Relaxed surfaces of Sc2MoB5 (Cmcm)

Miller indices refer to the conventional cell with roughly a = 3.4 Å, b = 30.3 Å, c = 3.1 Å. A slab's termination, or an adsorbate's site, needn't be the most stable one. Unless it was free, the lattice is the bulk crystal's, which may come from another functional.

A (151) slab (50 B, 10 Mo and 20 Sc atoms), relaxed in r2SCAN:
80
Lattice="4.615 0 0 -1.6707 16.1014 0 0 0 24.6061" pbc="T T F"
B 3.051 2.389 7.659
Sc 0.751 3.291 7.746
B -0.445 5.497 7.725
B 0.336 15.507 7.728
Sc 4.272 0.286 7.763
B -0.704 12.52 7.86
Sc 1.546 13.393 7.868
Mo 1.877 6.013 8.027
Sc 0.547 10.39 8.05
B 3.074 4.072 8.126
B 2.953 9.5 8.068
B 1.996 1.11 8.173
B -0.73 14.231 8.279
B 2.882 11.251 8.434
Mo -0.465 7.623 8.536
B 1.821 8.301 8.591
B 0.896 1.53 9.594
B 1.979 4.514 9.634
B 2.78 14.689 9.692
B 1.764 11.726 9.838
Sc 3.246 2.399 9.989
Mo -0.298 5.176 9.971
B 0.759 8.811 10.056
Sc 0.497 15.536 10.065
Sc -0.53 12.567 10.201
B 4.479 0.26 10.342
B 0.921 3.217 10.278
Sc 3.055 9.628 10.388
Mo 1.988 6.824 10.491
B 1.771 13.417 10.469
B 0.751 10.49 10.657
B -0.303 7.492 10.792
B -0.121 3.684 11.736
B 3.433 0.686 11.765
B 0.722 13.854 11.903
Mo 2.175 4.379 11.995
Sc 1.131 1.548 12.083
B -0.304 10.928 12.074
B 3.26 7.975 12.191
Sc 3.028 14.706 12.226
B 3.439 2.386 12.415
Sc 2.001 11.757 12.38
Sc 0.953 8.813 12.523
B 0.718 15.534 12.532
Mo -0.091 5.982 12.612
B -0.309 12.608 12.703
B 3.266 9.675 12.841
B 2.205 6.677 12.87
B 2.387 2.869 13.814
B -0.337 15.972 13.949
Mo 0.096 3.537 14.116
B 3.257 13.045 14.137
Sc 3.644 0.733 14.218
B 1.163 7.144 14.328
B 2.22 10.1 14.264
Sc 0.943 13.895 14.405
Sc -0.084 10.926 14.541
B 1.325 1.55 14.55
Mo 2.382 5.185 14.635
Sc 3.454 7.961 14.617
B -1.351 14.736 14.768
B 2.249 11.773 14.915
B 0.105 5.847 14.973
B 1.188 8.831 15.013
B 0.263 2.06 16.015
Mo 2.549 2.738 16.07
B 2.146 15.211 16.172
B 1.144 12.231 16.327
B 0.088 9.251 16.433
B 3.746 0.861 16.538
B 3.625 6.289 16.48
Mo 0.207 4.348 16.579
Sc -0.133 16.072 16.556
Sc -1.133 13.069 16.738
B 1.118 13.942 16.746
Sc 2.427 10.075 16.844
B 2.529 4.864 16.882
Sc 1.333 7.07 16.86
B 3.649 7.972 16.947
B 0.077 10.956 16.878

A (131) slab (50 B, 10 Mo and 20 Sc atoms), relaxed in r2SCAN:
80
Lattice="4.615 0 0 0.8436 15.4314 0 0 0 25.9956" pbc="T T F"
Sc 4.503 12.095 7.528
B 2.182 11.257 7.571
B 2.132 12.847 7.913
Sc 3.45 9.152 8.055
B 1.24 8.286 8.201
B 1.164 10.029 8.303
B 2.467 4.322 8.411
Mo 4.795 4.864 8.643
Sc 3.671 2.15 8.73
B 1.322 1.256 8.781
Mo 2.448 6.519 8.935
B 4.737 7.183 8.921
B 1.381 2.972 9.015
B 1.126 13.691 9.045
Sc 3.401 14.609 9.166
B 0.297 0.066 9.452
B 4.69 10.746 9.634
Sc 2.395 11.619 9.906
B 4.685 12.54 10.001
B 3.68 7.903 10.278
B 0.29 3.61 10.448
Sc 1.364 8.758 10.489
B 3.674 9.648 10.627
Mo 2.629 4.304 10.688
B 3.843 0.643 10.81
Mo 4.911 6.006 10.984
Sc 1.569 1.565 11.089
B 2.621 6.711 11.191
B 3.857 2.407 11.261
B 3.642 13.181 11.345
Sc 1.335 14.066 11.523
B 3.644 14.923 11.736
B 2.622 10.288 11.97
Sc 4.92 11.145 12.142
B 2.608 12.04 12.335
B 1.568 7.386 12.506
B 2.81 3.074 12.64
Sc 3.875 8.257 12.717
Mo 0.488 3.802 12.799
B 1.574 9.162 12.915
B 1.751 0.108 13.081
Mo 2.836 5.469 13.196
Sc 4.065 1.013 13.278
B 0.515 6.196 13.356
B 1.756 1.885 13.489
B 1.56 12.662 13.66
Sc 3.864 13.557 13.854
B 1.547 14.413 14.025
B 5.139 9.779 14.26
Sc 2.833 10.636 14.473
B 4.083 6.864 14.735
B 5.141 11.521 14.651
B 0.704 2.559 14.805
Sc 1.756 7.706 14.906
Mo 3.029 3.264 15.011
B 4.097 8.627 15.185
Mo 0.696 4.967 15.308
B 5.109 15.054 15.369
Sc 1.961 0.512 15.506
B 3.035 5.661 15.548
B 4.26 1.368 15.717
B 4.098 12.162 15.995
Sc 1.774 13.083 16.089
B 4.093 13.956 16.361
B 3.028 9.205 16.543
Sc 0.767 10.093 16.829
B 1.944 6.298 16.981
B 3.042 11.011 16.951
B 3.203 2.087 17.075
Mo 0.877 2.751 17.06
B 2.003 8.014 17.214
Sc 4.269 7.121 17.265
Mo 3.145 4.407 17.353
B 0.858 4.948 17.584
B 3.005 14.673 17.692
B 2.085 0.984 17.795
Sc 4.49 0.118 17.941
B 2.036 11.855 18.083
B 1.987 13.444 18.424
Sc 4.281 12.606 18.467

A (1 11 0) slab (50 B, 10 Mo and 20 Sc atoms), relaxed in r2SCAN with the first 26 atoms held:
80
Lattice="3.1137 0 0 0 24.026 0 0 0 24.1851" pbc="T T F"
B 2.335 3.326 10.302
B 0.778 7.685 10.313
B 2.335 12.047 10.321
B 0.778 16.409 10.33
B 0.778 22.955 10.337
B 2.335 2.185 11.723
B 0.778 6.547 11.731
B 2.335 10.909 11.739
B 2.335 19.665 11.715
B 0.778 15.268 11.75
Mo 2.335 23.835 11.962
Sc 0.778 4.063 12.104
Sc 2.335 8.435 12.1
Sc 0.778 12.816 12.085
Sc 2.335 17.187 12.081
Mo 0.778 21.441 12.224
B 2.335 5.982 12.435
B 0.778 10.341 12.446
B 0.778 1.585 12.47
B 2.335 14.703 12.454
B 0.778 19.065 12.462
B 2.335 22.321 13.848
B 2.335 4.841 13.855
B 0.778 9.203 13.864
B 2.335 13.565 13.872
B 0.778 17.924 13.883
B 0.778 1.26 7.616
B 2.335 5.598 7.643
B 0.778 9.989 7.637
B 2.335 20.941 7.604
Sc 2.335 3.086 7.699
Sc 0.778 7.448 7.697
Sc 2.335 11.86 7.704
B 2.335 14.602 7.68
Sc 0.778 22.811 7.794
Mo 2.335 18.775 7.976
B 0.778 20.384 8.003
B 2.335 0.681 8.113
B 0.778 5.015 8.148
B 2.335 9.4 8.134
B 0.778 13.884 8.145
Mo 0.778 16.26 8.111
B 0.778 3.841 9.579
B 2.335 8.199 9.578
B 0.778 12.617 9.581
B 2.335 17.043 9.638
B 2.335 23.526 9.58
Mo 2.335 21.225 9.89
Sc 0.778 1.404 9.988
Sc 2.335 5.753 9.977
Sc 0.778 10.136 9.968
Sc 2.335 14.523 10.019
Mo 0.778 18.802 10.087
Mo 2.335 2.448 14.098
Sc 0.778 6.727 14.166
Sc 2.335 11.114 14.217
Sc 0.778 15.497 14.208
Sc 2.335 19.846 14.197
Mo 0.778 0.025 14.295
B 0.778 4.208 14.547
B 2.335 8.633 14.604
B 0.778 13.051 14.607
B 2.335 17.409 14.606
B 0.778 21.751 14.606
B 2.335 7.366 16.04
B 2.335 16.235 16.037
Mo 2.335 4.99 16.074
B 0.778 11.85 16.051
B 0.778 20.569 16.072
B 2.335 0.866 16.182
Mo 0.778 2.475 16.209
Sc 2.335 22.465 16.391
B 0.778 6.648 16.505
Sc 0.778 9.39 16.481
B 2.335 11.261 16.548
Sc 2.335 13.802 16.488
B 0.778 15.652 16.542
Sc 0.778 18.164 16.486
B 0.778 0.309 16.581
B 2.335 19.99 16.57

A (111) slab (50 B, 10 Mo and 20 Sc atoms), relaxed in r2SCAN:
80
Lattice="4.615 0 0 -1.2571 15.0853 0 0 0 25.973" pbc="T T F"
Sc 3.081 10.655 7.467
B 0.831 9.819 7.686
B 0.737 11.481 7.706
Sc 4.278 1.153 7.787
B 1.918 0.323 7.96
B 1.933 1.943 8.085
B 2.025 5.916 8.495
B -0.307 8.793 8.553
Mo -0.245 6.489 8.653
Mo 2.022 8.17 8.675
B -0.319 12.463 8.707
Sc 1.937 13.387 8.675
B -0.344 14.289 8.82
B 0.936 2.876 9.144
Sc 3.228 3.817 9.149
B 0.969 4.697 9.299
B 3.265 9.738 9.797
Sc 0.953 10.594 9.903
B 3.25 11.531 9.859
B 4.48 0.047 10.062
Sc 2.197 0.956 10.226
B -0.125 1.865 10.207
B -0.109 5.504 10.615
Mo 2.223 6.248 10.757
Mo -0.12 7.967 10.788
B 2.203 8.695 10.885
B 2.193 12.368 11.065
Sc -0.117 13.241 11.099
B 2.185 14.144 11.179
B 3.444 2.663 11.455
Sc 1.149 3.58 11.525
B 3.451 4.46 11.614
B 1.152 9.572 12.084
Sc 3.451 10.46 12.137
B 1.151 11.39 12.197
B 1.142 14.96 12.437
Sc 0.088 0.788 12.496
B 2.398 1.664 12.568
B 2.397 5.323 12.862
Mo 0.079 6.07 12.917
Mo 2.418 7.79 13.056
B 0.101 8.537 13.111
B 0.1 12.195 13.405
Sc 2.41 13.072 13.477
B 0.099 13.985 13.536
B 1.346 2.47 13.776
Sc 3.662 3.4 13.836
B 1.346 4.288 13.889
B 3.662 9.4 14.359
Sc 1.348 10.28 14.448
B 3.669 11.196 14.518
B -0.945 14.801 14.794
Sc 2.615 0.618 14.874
B 0.305 1.492 14.909
B 0.295 5.165 15.088
Mo 2.618 5.893 15.185
Mo 0.275 7.611 15.216
B 2.607 8.356 15.358
Sc 0.301 12.903 15.747
B 2.623 11.995 15.766
B 2.632 13.813 15.911
B 3.863 2.329 16.114
Sc 1.545 3.266 16.07
B 3.848 4.122 16.176
B 1.529 9.162 16.674
Sc -0.73 10.042 16.824
B 1.562 10.984 16.829
B 1.584 14.656 17.153
Sc 0.561 0.473 17.298
B 2.817 1.397 17.266
Mo 0.476 5.689 17.298
Mo 2.743 7.371 17.32
B 2.805 5.066 17.42
B 0.473 7.943 17.478
B 0.565 11.917 17.888
B 0.58 13.537 18.013
Sc 2.835 12.707 18.186
B 1.76 2.379 18.267
B 1.667 4.04 18.287
Sc 4.032 3.205 18.506

A (101) slab (90 B, 18 Mo and 36 Sc atoms), relaxed in r2SCAN:
144
Lattice="4.615 0 0 0 30.0829 0 0 0 24.0929" pbc="T T F"
Sc 4.104 16.4 7.317
Sc 1.797 28.724 7.317
Sc 1.754 4.249 7.399
Sc 4.062 10.792 7.399
B 4.096 3.407 7.568
B 1.789 11.634 7.568
B 1.846 15.585 7.556
B 1.824 17.209 7.563
B 1.74 21.163 7.631
B 4.047 23.961 7.631
B 4.132 27.915 7.563
B 4.154 29.54 7.556
B 4.007 5.069 7.671
B 1.699 9.973 7.671
Mo 3.988 21.748 7.752
Mo 1.681 23.376 7.752
Sc 2.886 1.43 8.407
Sc 0.578 13.612 8.407
B 0.551 0.513 8.484
B 0.534 2.346 8.487
B 2.842 12.696 8.487
B 2.858 14.528 8.484
Sc 0.534 19.151 8.495
B 2.79 20.028 8.547
B 0.483 25.096 8.547
Sc 2.841 25.973 8.495
B 0.521 6.049 8.615
B 2.828 8.993 8.615
B 2.831 18.211 8.55
B 0.523 26.914 8.55
Mo 2.822 6.652 8.769
Mo 0.515 8.39 8.769
B 1.581 3.194 9.707
B 3.888 11.847 9.707
B 3.903 15.458 9.669
B 3.894 17.284 9.684
B 1.586 27.84 9.684
B 1.596 29.667 9.669
Sc 3.877 4.127 9.815
B 1.567 4.999 9.777
B 3.875 10.042 9.777
Sc 1.57 10.914 9.815
Sc 1.574 16.376 9.774
B 3.876 20.953 9.814
B 1.569 24.171 9.814
Sc 3.882 28.749 9.774
Mo 1.538 21.713 9.86
Mo 3.846 23.412 9.86
B 2.638 0.489 10.845
Sc 0.328 1.395 10.836
Sc 2.635 13.647 10.836
B 0.33 14.553 10.845
B 2.632 2.261 10.858
B 2.621 5.944 10.923
Mo 0.329 6.66 10.928
Mo 2.636 8.382 10.928
B 0.314 9.097 10.923
B 0.325 12.78 10.858
B 0.32 18.175 10.865
Sc 2.619 19.095 10.877
B 0.315 19.977 10.893
B 2.622 25.148 10.893
Sc 0.311 26.03 10.877
B 2.628 26.949 10.865
B 3.676 3.146 12.046
Sc 1.369 4.078 12.046
B 3.676 4.986 12.046
B 1.369 10.056 12.046
Sc 3.676 10.964 12.046
B 1.369 11.895 12.046
B 1.369 15.453 12.046
Sc 3.676 16.376 12.046
B 1.369 17.273 12.046
B 1.369 20.926 12.046
Mo 3.676 21.701 12.046
Mo 1.369 23.424 12.046
B 3.676 24.198 12.046
B 3.676 27.851 12.046
Sc 1.369 28.748 12.046
B 3.676 29.671 12.046
B 0.1 0.489 13.248
B 0.105 2.261 13.235
B 0.116 5.944 13.17
Mo 2.409 6.66 13.164
Mo 0.101 8.382 13.164
B 2.424 9.097 13.17
B 2.413 12.78 13.235
B 2.407 14.553 13.248
B 2.417 18.175 13.228
Sc 0.119 19.095 13.216
B 2.423 19.977 13.2
B 0.115 25.148 13.2
Sc 2.426 26.03 13.216
B 0.11 26.949 13.228
Sc 2.41 1.395 13.257
Sc 0.102 13.647 13.257
Mo 1.199 21.713 14.233
Mo 3.507 23.412 14.233
Sc 3.476 4.127 14.278
B 1.17 4.999 14.316
B 3.478 10.042 14.316
Sc 1.168 10.914 14.278
Sc 1.163 16.376 14.319
B 3.476 20.953 14.279
B 1.169 24.171 14.279
Sc 3.471 28.749 14.319
B 1.157 3.194 14.386
B 3.464 11.847 14.386
B 3.449 15.458 14.424
B 3.459 17.284 14.409
B 1.152 27.84 14.409
B 1.142 29.667 14.424
Mo 4.53 6.652 15.324
Mo 2.223 8.39 15.324
B 2.217 6.049 15.478
B 4.525 8.993 15.478
B 4.522 18.211 15.543
B 4.562 20.028 15.546
B 2.255 25.096 15.546
B 2.214 26.914 15.543
B 2.187 0.513 15.609
B 2.203 2.346 15.606
B 4.511 12.696 15.606
B 4.494 14.528 15.609
Sc 2.204 19.151 15.598
Sc 4.511 25.973 15.598
Sc 4.467 1.43 15.686
Sc 2.159 13.612 15.686
Mo 3.364 21.748 16.341
Mo 1.057 23.376 16.341
B 3.346 5.069 16.421
B 1.038 9.973 16.421
B 3.256 3.407 16.525
B 0.949 11.634 16.525
B 0.891 15.585 16.537
B 0.914 17.209 16.53
B 0.998 21.163 16.462
B 3.305 23.961 16.462
B 3.221 27.915 16.53
B 3.199 29.54 16.537
Sc 0.983 4.249 16.694
Sc 3.291 10.792 16.694
Sc 3.249 16.4 16.776
Sc 0.941 28.724 16.776

A (170) slab (40 B, 8 Mo and 16 Sc atoms), relaxed in r2SCAN:
64
Lattice="3.1137 0 0 0 19.1934 0 0 0 25.8022" pbc="T T F"
Sc 0.778 3.973 7.609
B 0.778 6.52 7.646
B 2.335 5.874 8.045
Sc 2.335 8.368 8.104
B 2.335 17.649 8.391
B 2.335 10.91 8.601
B 0.778 16.852 8.694
B 0.778 10.225 8.94
Sc 0.778 12.757 9.121
Mo 0.778 19.089 9.092
B 2.335 4.509 9.349
Mo 2.335 2.272 9.406
B 0.778 15.274 9.584
B 0.778 3.809 9.999
Sc 0.778 6.275 10.025
B 0.778 8.75 10.068
B 2.335 14.529 10.079
Sc 2.335 16.955 10.58
B 2.335 8.08 10.653
B 2.335 0.28 10.807
Sc 2.335 10.559 10.912
B 2.335 13.066 11.151
B 0.778 18.722 11.347
Mo 0.778 1.913 11.578
Mo 2.335 4.31 11.733
B 0.778 12.364 11.712
B 2.335 6.671 11.865
Sc 0.778 14.819 12.078
B 0.778 5.94 12.471
B 0.778 17.281 12.458
Sc 0.778 8.44 12.557
B 0.778 10.939 12.801
B 2.335 16.569 13.001
Sc 2.335 19.067 13.245
B 2.335 2.374 13.331
B 2.335 10.226 13.344
Sc 2.335 12.689 13.724
B 0.778 1.642 13.937
Mo 0.778 4.004 14.069
B 2.335 15.144 14.09
Mo 2.335 6.401 14.224
B 2.335 8.785 14.455
B 0.778 14.441 14.651
Sc 0.778 16.948 14.89
B 0.778 8.034 14.996
B 0.778 0.234 15.15
Sc 0.778 10.552 15.222
B 0.778 12.978 15.724
B 2.335 18.757 15.734
Sc 2.335 2.039 15.777
B 2.335 4.505 15.804
B 2.335 12.233 16.218
Mo 0.778 6.041 16.397
B 0.778 3.805 16.454
Mo 2.335 8.419 16.71
Sc 2.335 14.75 16.681
B 2.335 17.283 16.863
B 2.335 10.656 17.108
B 0.778 16.597 17.201
B 0.778 9.859 17.411
Sc 0.778 19.139 17.698
B 0.778 2.44 17.757
B 2.335 1.794 18.156
Sc 2.335 4.341 18.193
